Relaxed structures from a DFT study of the etch step (*Si)3Si(NH2) + HCl(g) → (*Si)2SiCl(NH2) + *SiH (HCl breaking the Si-Si back bond) on Si(111), with one H on each top Si atom

They can include metastable forms, forms that only their symmetry keeps from distorting, and reference structures, such as a clean host or a free molecule. Many lattices were held, and may come from another functional. Learned potentials proposed many of the starting structures, and made any amorphous part.

A slab (1 Cl, 20 H, 1 N and 54 Si atoms), relaxed in r2SCAN+rVV10 with the first 27 atoms held:
76
Lattice="11.531 0 0 -5.7655 9.9861 0 0 0 27.5" pbc="T T F"
H 1.922 1.11 6
H 5.765 1.11 6
H 9.609 1.11 6
H 0 4.438 6
H 3.844 4.438 6
H 7.687 4.438 6
H -1.922 7.767 6
H 1.922 7.767 6
H 5.766 7.767 6
Si 1.922 1.11 7.496
Si 5.765 1.11 7.496
Si 9.609 1.11 7.496
Si 0 4.438 7.496
Si 3.844 4.438 7.496
Si 7.687 4.438 7.496
Si -1.922 7.767 7.496
Si 1.922 7.767 7.496
Si 5.766 7.767 7.496
Si 0 0 8.28
Si 3.844 0 8.28
Si 7.687 0 8.28
Si -1.922 3.329 8.28
Si 1.922 3.329 8.28
Si 5.766 3.329 8.28
Si -3.844 6.657 8.28
Si 0 6.657 8.28
Si 3.844 6.657 8.28
Si 0.001 0 10.626
Si 7.687 0 10.626
Si -1.922 3.33 10.627
Si 1.921 3.329 10.625
Si 5.769 3.333 10.629
Si -0.004 6.661 10.626
Si 3.85 6.658 10.629
Si 7.682 6.654 10.634
Si -1.922 9.983 10.627
Si 0 2.219 11.412
Si 3.847 2.22 11.399
Si 7.689 2.218 11.41
Si -1.923 5.548 11.414
Si 5.762 5.544 11.442
Si 1.924 5.551 11.394
Si -3.843 8.876 11.414
Si 0.002 8.878 11.416
Si 3.844 8.878 11.41
Si 3.845 2.214 13.744
Si 1.918 5.55 13.737
Si 0 2.219 13.762
Si 7.692 2.222 13.756
Si -1.925 5.548 13.762
Si 5.763 5.544 13.809
Si -3.844 8.872 13.764
Si -0.002 8.875 13.768
Si 3.85 8.877 13.757
Si 1.924 1.107 14.516
Si 5.771 1.112 14.519
Si 9.609 1.108 14.521
Si 0.002 4.441 14.514
Si 3.819 4.424 14.532
Si 7.699 4.43 14.542
Si -1.922 7.765 14.529
Si 1.928 7.766 14.514
Si 5.764 7.776 14.542
H 1.937 1.119 16.014
H 5.761 1.123 16.015
H 9.608 1.107 16.016
H 0.019 4.448 16.011
H 7.739 4.4 16.031
H 1.93 7.749 16.011
H -1.922 7.764 16.024
H 5.761 7.819 16.032
N 3.716 4.37 16.313
H 3.657 3.433 16.703
H 2.948 4.909 16.703
H 4.928 4.978 17.19
Cl 5.874 5.476 18.048

A slab (1 Cl, 20 H, 1 N and 54 Si atoms), relaxed in r2SCAN+rVV10 with the first 27 atoms held:
76
Lattice="11.531 0 0 -5.7655 9.9861 0 0 0 27.5" pbc="T T F"
H 1.922 1.11 6
H 5.765 1.11 6
H 9.609 1.11 6
H 0 4.438 6
H 3.844 4.438 6
H 7.687 4.438 6
H -1.922 7.767 6
H 1.922 7.767 6
H 5.766 7.767 6
Si 1.922 1.11 7.496
Si 5.765 1.11 7.496
Si 9.609 1.11 7.496
Si 0 4.438 7.496
Si 3.844 4.438 7.496
Si 7.687 4.438 7.496
Si -1.922 7.767 7.496
Si 1.922 7.767 7.496
Si 5.766 7.767 7.496
Si 0 0 8.28
Si 3.844 0 8.28
Si 7.687 0 8.28
Si -1.922 3.329 8.28
Si 1.922 3.329 8.28
Si 5.766 3.329 8.28
Si -3.844 6.657 8.28
Si 0 6.657 8.28
Si 3.844 6.657 8.28
Si 3.852 0.041 10.647
Si 1.918 3.325 10.648
Si 5.758 3.339 10.633
Si 9.599 3.318 10.623
Si 0.043 6.646 10.648
Si 3.845 6.648 10.634
Si -3.796 6.691 10.574
Si 1.912 9.982 10.628
Si 5.749 9.981 10.624
Si 5.83 5.588 11.305
Si -0.012 2.21 11.415
Si 7.671 2.214 11.413
Si -1.91 5.55 11.354
Si -3.84 8.89 11.37
Si -0.009 8.873 11.42
Si 3.829 8.867 11.416
Si 3.836 2.261 11.507
Si 1.957 5.515 11.513
Si 5.822 5.58 13.614
Si -2.01 5.546 13.673
Si -3.9 8.812 13.697
Si -0.051 2.191 13.764
Si 7.635 2.194 13.764
H 4.542 4.832 13.761
Si 3.791 8.847 13.767
Si -0.04 8.861 13.771
Si 3.766 2.191 13.901
Si 1.854 5.507 13.913
Si 1.843 0.994 14.51
Si 9.557 1.081 14.523
Si -0.155 4.435 14.485
Si 7.647 4.421 14.48
Si -1.974 7.74 14.489
Si 5.718 7.733 14.491
Si 5.724 1.084 14.57
Si 1.871 7.758 14.577
Si 3.167 4.055 15.275
H 1.785 0.863 15.997
H 9.571 1.09 16.019
H -0.321 4.453 15.969
H 7.701 4.495 15.968
H -2.001 7.708 15.983
H 5.786 7.721 15.981
H 5.796 1.05 16.063
H 1.882 7.837 16.07
H 1.252 3.181 16.492
Cl 4.722 4.781 16.477
N 2.168 3.588 16.594
H 2.616 3.284 17.446

A slab (1 Cl, 20 H, 1 N and 54 Si atoms), relaxed in r2SCAN+rVV10 with the first 27 atoms held:
76
Lattice="11.531 0 0 -5.7655 9.9861 0 0 0 27.5" pbc="T T F"
H 1.922 1.11 6
H 5.765 1.11 6
H 9.609 1.11 6
H 0 4.438 6
H 3.844 4.438 6
H 7.687 4.438 6
H -1.922 7.767 6
H 1.922 7.767 6
H 5.766 7.767 6
Si 1.922 1.11 7.496
Si 5.765 1.11 7.496
Si 9.609 1.11 7.496
Si 0 4.438 7.496
Si 3.844 4.438 7.496
Si 7.687 4.438 7.496
Si -1.922 7.767 7.496
Si 1.922 7.767 7.496
Si 5.766 7.767 7.496
Si 0 0 8.28
Si 3.844 0 8.28
Si 7.687 0 8.28
Si -1.922 3.329 8.28
Si 1.922 3.329 8.28
Si 5.766 3.329 8.28
Si -3.844 6.657 8.28
Si 0 6.657 8.28
Si 3.844 6.657 8.28
Si -1.921 3.33 10.628
Si 1.92 3.329 10.626
Si 5.768 3.329 10.626
Si 0.002 6.657 10.631
Si 3.844 6.66 10.631
Si 7.686 6.656 10.63
Si -1.921 9.982 10.621
Si 1.925 9.985 10.628
Si 5.763 9.985 10.627
Si 0 2.218 11.411
Si 3.844 2.216 11.392
Si 7.69 2.218 11.412
Si -1.921 5.547 11.417
Si 1.927 5.545 11.419
Si 5.763 5.545 11.418
Si -3.842 8.878 11.407
Si 0.001 8.878 11.408
Si 3.845 8.876 11.426
Si 3.844 2.228 13.734
Si -0.001 2.22 13.761
Si 7.692 2.22 13.761
Si -1.921 5.554 13.769
Si 1.922 5.559 13.774
Si 5.77 5.56 13.773
Si -3.839 8.88 13.753
Si -0.001 8.881 13.754
Si 3.846 8.875 13.78
Si 1.928 1.115 14.51
Si 5.762 1.116 14.508
Si 9.611 1.11 14.532
Si 0.001 4.437 14.525
Si 3.847 4.442 14.525
Si 7.691 4.437 14.525
Si -1.92 7.775 14.523
Si 1.914 7.78 14.538
Si 5.779 7.78 14.538
H 1.939 1.121 16.006
H 5.751 1.124 16.005
H 9.612 1.122 16.026
H 0.003 4.43 16.022
H 7.689 4.43 16.021
H -1.921 7.78 16.017
H 1.879 7.786 16.028
H 5.815 7.786 16.027
N 3.852 4.449 16.306
H 3.041 3.993 16.719
H 4.676 4.009 16.711
H 3.847 5.837 17.172
Cl 3.846 6.885 18.048

A slab (1 Cl, 20 H, 1 N and 54 Si atoms), relaxed in r2SCAN+rVV10 with the first 27 atoms held:
76
Lattice="11.531 0 0 -5.7655 9.9861 0 0 0 27.5" pbc="T T F"
H 1.922 1.11 6
H 5.765 1.11 6
H 9.609 1.11 6
H 0 4.438 6
H 3.844 4.438 6
H 7.687 4.438 6
H -1.922 7.767 6
H 1.922 7.767 6
H 5.766 7.767 6
Si 1.922 1.11 7.496
Si 5.765 1.11 7.496
Si 9.609 1.11 7.496
Si 0 4.438 7.496
Si 3.844 4.438 7.496
Si 7.687 4.438 7.496
Si -1.922 7.767 7.496
Si 1.922 7.767 7.496
Si 5.766 7.767 7.496
Si 0 0 8.28
Si 3.844 0 8.28
Si 7.687 0 8.28
Si -1.922 3.329 8.28
Si 1.922 3.329 8.28
Si 5.766 3.329 8.28
Si -3.844 6.657 8.28
Si 0 6.657 8.28
Si 3.844 6.657 8.28
Si 7.687 -0.001 10.628
Si -1.922 3.329 10.627
Si 1.918 3.333 10.629
Si 5.767 3.326 10.625
Si -3.841 6.659 10.626
Si 0.005 6.655 10.634
Si 3.838 6.657 10.628
Si -5.765 9.985 10.625
Si -1.921 9.983 10.628
Si 0 2.216 11.409
Si 3.841 2.22 11.401
Si 7.689 2.218 11.413
Si -1.921 5.548 11.412
Si 1.927 5.545 11.439
Si 5.765 5.549 11.397
Si -3.844 8.877 11.416
Si 0.001 8.876 11.417
Si 3.845 8.876 11.411
Si 3.84 2.214 13.747
Si 5.77 5.548 13.741
Si -0.004 2.219 13.755
Si 7.689 2.217 13.763
Si -1.918 5.547 13.76
Si 1.926 5.544 13.802
Si -3.839 8.873 13.768
Si 0.003 8.872 13.768
Si 3.839 8.875 13.758
Si 1.917 1.11 14.518
Si 5.763 1.108 14.517
Si 9.612 1.105 14.523
Si -0.008 4.428 14.535
Si 3.866 4.423 14.535
Si 7.689 4.439 14.515
Si -1.918 7.762 14.53
Si 1.925 7.772 14.543
Si 5.763 7.765 14.517
H 1.927 1.12 16.014
H 5.751 1.122 16.014
H 9.614 1.104 16.017
H -0.043 4.4 16.024
H 7.68 4.445 16.011
H 5.757 7.749 16.014
H -1.919 7.76 16.025
H 1.934 7.807 16.034
N 3.947 4.381 16.317
H 4.034 3.449 16.715
H 4.69 4.95 16.714
H 2.712 4.981 17.193
Cl 1.779 5.49 18.052

A slab (1 Cl, 20 H, 1 N and 54 Si atoms), relaxed in r2SCAN+rVV10 with the first 27 atoms held:
76
Lattice="11.531 0 0 -5.7655 9.9861 0 0 0 27.5" pbc="T T F"
H 1.922 1.11 6
H 5.765 1.11 6
H 9.609 1.11 6
H 0 4.438 6
H 3.844 4.438 6
H 7.687 4.438 6
H -1.922 7.767 6
H 1.922 7.767 6
H 5.766 7.767 6
Si 1.922 1.11 7.496
Si 5.765 1.11 7.496
Si 9.609 1.11 7.496
Si 0 4.438 7.496
Si 3.844 4.438 7.496
Si 7.687 4.438 7.496
Si -1.922 7.767 7.496
Si 1.922 7.767 7.496
Si 5.766 7.767 7.496
Si 0 0 8.28
Si 3.844 0 8.28
Si 7.687 0 8.28
Si -1.922 3.329 8.28
Si 1.922 3.329 8.28
Si 5.766 3.329 8.28
Si -3.844 6.657 8.28
Si 0 6.657 8.28
Si 3.844 6.657 8.28
Si 0.002 -0.001 10.627
Si 3.844 0.002 10.629
Si 7.688 0.001 10.628
Si -1.922 3.328 10.628
Si 1.922 3.329 10.627
Si 5.765 3.326 10.628
Si -3.843 6.656 10.628
Si 0 6.658 10.627
Si 3.842 6.657 10.627
Si 0.001 2.218 11.412
Si 3.842 2.221 11.416
Si 7.688 2.219 11.418
Si -1.921 5.547 11.413
Si 1.922 5.547 11.41
Si 5.764 5.546 11.408
Si -3.842 8.875 11.415
Si 0.001 8.877 11.412
Si 3.846 8.876 11.41
Si 0.004 2.218 13.76
Si 3.85 2.224 13.767
Si 7.688 2.218 13.77
Si -1.915 5.544 13.762
Si 1.948 5.528 13.759
Si 5.774 5.543 13.756
Si -3.837 8.876 13.768
Si 0 8.88 13.761
Si 3.852 8.878 13.759
Si 1.927 1.111 14.523
Si 5.768 1.108 14.533
Si 9.613 1.109 14.524
Si 0.011 4.438 14.517
Si 7.696 4.438 14.529
Si -1.915 7.762 14.525
Si 1.926 7.757 14.492
Si 5.771 7.762 14.519
Si 3.877 4.432 14.572
H 1.92 1.113 16.019
H 5.77 1.092 16.027
H 9.618 1.103 16.019
H 0.007 4.432 16.012
H 7.701 4.446 16.023
H -1.91 7.761 16.021
H 1.931 7.782 15.996
H 5.764 7.76 16.016
N 4.016 4.381 16.293
H 3.303 3.921 16.844
H 4.36 5.192 16.789
H 1.669 6.461 17.327
Cl 1.61 5.844 18.454

A slab (1 Cl, 20 H, 1 N and 54 Si atoms), relaxed in r2SCAN+rVV10 with the first 27 atoms held:
76
Lattice="11.531 0 0 -5.7655 9.9861 0 0 0 27.5" pbc="T T F"
H 1.922 1.11 6
H 5.765 1.11 6
H 9.609 1.11 6
H 0 4.438 6
H 3.844 4.438 6
H 7.687 4.438 6
H -1.922 7.767 6
H 1.922 7.767 6
H 5.766 7.767 6
Si 1.922 1.11 7.496
Si 5.765 1.11 7.496
Si 9.609 1.11 7.496
Si 0 4.438 7.496
Si 3.844 4.438 7.496
Si 7.687 4.438 7.496
Si -1.922 7.767 7.496
Si 1.922 7.767 7.496
Si 5.766 7.767 7.496
Si 0 0 8.28
Si 3.844 0 8.28
Si 7.687 0 8.28
Si -1.922 3.329 8.28
Si 1.922 3.329 8.28
Si 5.766 3.329 8.28
Si -3.844 6.657 8.28
Si 0 6.657 8.28
Si 3.844 6.657 8.28
Si 0 0.002 10.627
Si 3.844 0.004 10.631
Si 7.686 -0.001 10.628
Si -1.92 3.327 10.628
Si 1.92 3.327 10.63
Si 5.766 3.327 10.626
Si -3.838 6.66 10.621
Si 0.002 6.657 10.631
Si 3.843 6.659 10.626
Si 0 2.218 11.423
Si 3.844 2.224 11.421
Si 7.689 2.218 11.412
Si -1.922 5.546 11.411
Si 1.926 5.545 11.417
Si 5.77 5.549 11.391
Si -3.844 8.876 11.408
Si 0 8.877 11.417
Si 3.844 8.877 11.412
Si 5.759 5.544 13.732
Si 0.001 2.216 13.777
Si 3.835 2.212 13.778
Si 7.689 2.214 13.761
Si -1.924 5.545 13.759
Si 1.911 5.543 13.77
Si -3.845 8.872 13.755
Si -0.005 8.872 13.769
Si 3.842 8.876 13.761
Si 1.915 1.093 14.539
Si 5.767 1.106 14.528
Si 9.61 1.106 14.531
Si -0.012 4.435 14.541
Si 3.841 4.44 14.523
Si 7.68 4.437 14.507
Si -1.928 7.761 14.526
Si 1.923 7.766 14.525
Si 5.764 7.759 14.511
H 1.921 1.065 16.029
H 5.774 1.111 16.024
H 9.599 1.102 16.025
H 7.666 4.442 16.004
H -0.029 4.455 16.031
H 5.763 7.744 16.007
H -1.931 7.763 16.02
H 1.929 7.769 16.022
N 3.835 4.46 16.303
H 4.659 4.034 16.721
H 3.753 5.395 16.696
H 2.671 3.715 17.19
Cl 1.798 3.174 18.088

A slab (1 Cl, 20 H, 1 N and 54 Si atoms), relaxed in r2SCAN+rVV10 with the first 27 atoms held:
76
Lattice="11.531 0 0 -5.7655 9.9861 0 0 0 27.5" pbc="T T F"
H 1.922 1.11 6
H 5.765 1.11 6
H 9.609 1.11 6
H 0 4.438 6
H 3.844 4.438 6
H 7.687 4.438 6
H -1.922 7.767 6
H 1.922 7.767 6
H 5.766 7.767 6
Si 1.922 1.11 7.496
Si 5.765 1.11 7.496
Si 9.609 1.11 7.496
Si 0 4.438 7.496
Si 3.844 4.438 7.496
Si 7.687 4.438 7.496
Si -1.922 7.767 7.496
Si 1.922 7.767 7.496
Si 5.766 7.767 7.496
Si 0 0 8.28
Si 3.844 0 8.28
Si 7.687 0 8.28
Si -1.922 3.329 8.28
Si 1.922 3.329 8.28
Si 5.766 3.329 8.28
Si -3.844 6.657 8.28
Si 0 6.657 8.28
Si 3.844 6.657 8.28
Si -0.003 0.017 10.623
Si 7.692 0.015 10.624
Si -1.923 3.34 10.628
Si 1.931 3.333 10.634
Si 5.754 3.33 10.633
Si 0.033 6.627 10.648
Si 7.657 6.628 10.646
Si 3.846 6.663 10.648
Si -1.926 9.929 10.574
Si 3.842 2.144 11.306
Si 0.002 2.237 11.415
Si 7.685 2.236 11.414
Si -1.921 5.558 11.421
Si -3.853 8.866 11.367
Si 0.005 8.867 11.356
Si 3.846 8.891 11.415
Si 1.968 5.534 11.513
Si 5.726 5.533 11.507
Si 3.842 2.154 13.615
Si -3.815 8.955 13.693
Si -0.041 8.956 13.676
Si 0.001 2.279 13.766
Si 7.685 2.278 13.765
H 3.839 3.637 13.763
Si -1.924 5.591 13.772
Si 3.843 8.934 13.765
Si 1.926 5.629 13.913
Si 5.753 5.626 13.901
Si 1.927 1.163 14.489
Si 5.76 1.158 14.482
Si 9.609 1.169 14.523
Si -1.923 7.827 14.489
Si 1.848 7.904 14.49
Si 5.828 7.891 14.507
Si -0.013 4.486 14.577
Si 7.693 4.488 14.571
Si 3.839 5.214 15.276
H 1.971 1.107 15.979
H 5.723 1.078 15.97
H 9.609 1.153 16.019
H -1.914 7.866 15.984
H 1.752 8.037 15.975
H 5.916 8.009 15.993
H -0.077 4.437 16.069
H 7.756 4.443 16.064
Cl 3.953 3.504 16.479
H 3.698 7.317 16.49
N 3.754 6.316 16.593
H 4.202 6.056 17.459

A slab (1 Cl, 20 H, 1 N and 54 Si atoms), relaxed in r2SCAN+rVV10 with the first 27 atoms held:
76
Lattice="11.531 0 0 -5.7655 9.9861 0 0 0 27.5" pbc="T T F"
H 1.922 1.11 6
H 5.765 1.11 6
H 9.609 1.11 6
H 0 4.438 6
H 3.844 4.438 6
H 7.687 4.438 6
H -1.922 7.767 6
H 1.922 7.767 6
H 5.766 7.767 6
Si 1.922 1.11 7.496
Si 5.765 1.11 7.496
Si 9.609 1.11 7.496
Si 0 4.438 7.496
Si 3.844 4.438 7.496
Si 7.687 4.438 7.496
Si -1.922 7.767 7.496
Si 1.922 7.767 7.496
Si 5.766 7.767 7.496
Si 0 0 8.28
Si 3.844 0 8.28
Si 7.687 0 8.28
Si -1.922 3.329 8.28
Si 1.922 3.329 8.28
Si 5.766 3.329 8.28
Si -3.844 6.657 8.28
Si 0 6.657 8.28
Si 3.844 6.657 8.28
Si -0.007 0.014 10.624
Si 7.693 0.013 10.624
Si -1.922 3.339 10.628
Si 1.932 3.333 10.634
Si 5.754 3.33 10.634
Si 0.03 6.63 10.647
Si 7.657 6.628 10.646
Si -1.924 9.929 10.572
Si 3.844 6.67 10.651
Si 3.842 2.142 11.306
Si 0.003 2.235 11.413
Si 7.685 2.235 11.413
Si -1.921 5.556 11.419
Si -3.851 8.867 11.358
Si 0.006 8.869 11.359
Si 3.844 8.895 11.432
Si 1.965 5.537 11.507
Si 5.723 5.534 11.507
Si 3.845 2.144 13.615
Si -3.813 8.949 13.68
Si -0.029 8.948 13.68
Si 0.003 2.27 13.764
Si 7.686 2.272 13.764
H 3.846 3.627 13.759
Si -1.921 5.591 13.77
Si 3.843 8.931 13.789
Si 1.916 5.636 13.903
Si 5.776 5.639 13.903
Si 1.928 1.153 14.484
Si 5.763 1.151 14.484
Si 9.61 1.169 14.528
Si -1.921 7.829 14.483
Si 1.857 7.902 14.519
Si 5.831 7.904 14.519
Si -0.011 4.478 14.569
Si 7.702 4.479 14.57
Si 3.846 5.2 15.219
H 1.967 1.085 15.973
H 5.724 1.084 15.973
H 9.61 1.171 16.024
H -1.918 7.865 15.979
H 1.691 8.035 15.996
H 5.996 8.036 15.996
H -0.07 4.436 16.063
H 7.762 4.437 16.064
N 3.844 6.487 16.382
Cl 3.848 3.504 16.474
H 3.021 6.565 16.967
H 4.668 6.571 16.966

A slab (1 Cl, 20 H, 1 N and 54 Si atoms), relaxed in r2SCAN+rVV10 with the first 27 atoms held:
76
Lattice="11.531 0 0 -5.7655 9.9861 0 0 0 27.5" pbc="T T F"
H 1.922 1.11 6
H 5.766 1.11 6
H 9.609 1.11 6
H 0 4.438 6
H 3.844 4.438 6
H 7.687 4.438 6
H -1.922 7.767 6
H 1.922 7.767 6
H 5.766 7.767 6
Si 1.922 1.11 7.496
Si 5.766 1.11 7.496
Si 9.609 1.11 7.496
Si 0 4.438 7.496
Si 3.844 4.438 7.496
Si 7.687 4.438 7.496
Si -1.922 7.767 7.496
Si 1.922 7.767 7.496
Si 5.766 7.767 7.496
Si 0 0 8.28
Si 3.844 0 8.28
Si 7.687 0 8.28
Si -1.922 3.329 8.28
Si 1.922 3.329 8.28
Si 5.766 3.329 8.28
Si -3.844 6.658 8.28
Si 0 6.658 8.28
Si 3.844 6.658 8.28
Si 3.836 0.039 10.645
Si -1.911 3.315 10.624
Si 1.932 3.335 10.633
Si 3.843 6.646 10.634
Si 7.651 6.645 10.647
Si -0.048 6.684 10.57
Si -5.755 9.981 10.627
Si 1.938 9.984 10.625
Si 5.779 3.322 10.65
Si 1.858 5.584 11.303
Si 0.018 2.213 11.413
Si 7.707 2.208 11.435
Si -1.929 5.544 11.361
Si -3.835 8.872 11.42
Si -0.002 8.884 11.358
Si 3.86 8.865 11.413
Si 3.858 2.261 11.506
Si 5.738 5.515 11.508
Si 1.858 5.584 13.61
Si -1.843 5.536 13.683
Si 0.049 8.814 13.679
Si 0.05 2.194 13.764
Si 7.74 2.191 13.789
H 3.144 4.844 13.754
Si 3.887 8.845 13.764
Si -3.808 8.855 13.771
Si 3.923 2.166 13.902
Si 5.851 5.508 13.903
Si 5.856 0.983 14.518
Si 9.666 1.076 14.528
Si 0.043 4.42 14.486
Si 7.841 4.425 14.525
Si -1.867 7.736 14.485
Si 1.955 7.737 14.483
Si 1.955 1.078 14.57
Si 5.808 7.755 14.571
Si 4.508 4.056 15.214
H 5.887 0.774 15.995
H 9.668 1.076 16.024
H 0.008 4.486 15.975
H 8.039 4.499 16.003
H -1.832 7.72 15.98
H 1.877 7.732 15.971
H 1.889 1.048 16.064
H 5.802 7.828 16.064
N 5.622 3.408 16.372
Cl 3.042 4.904 16.471
H 5.29 2.644 16.949
H 6.109 4.076 16.958
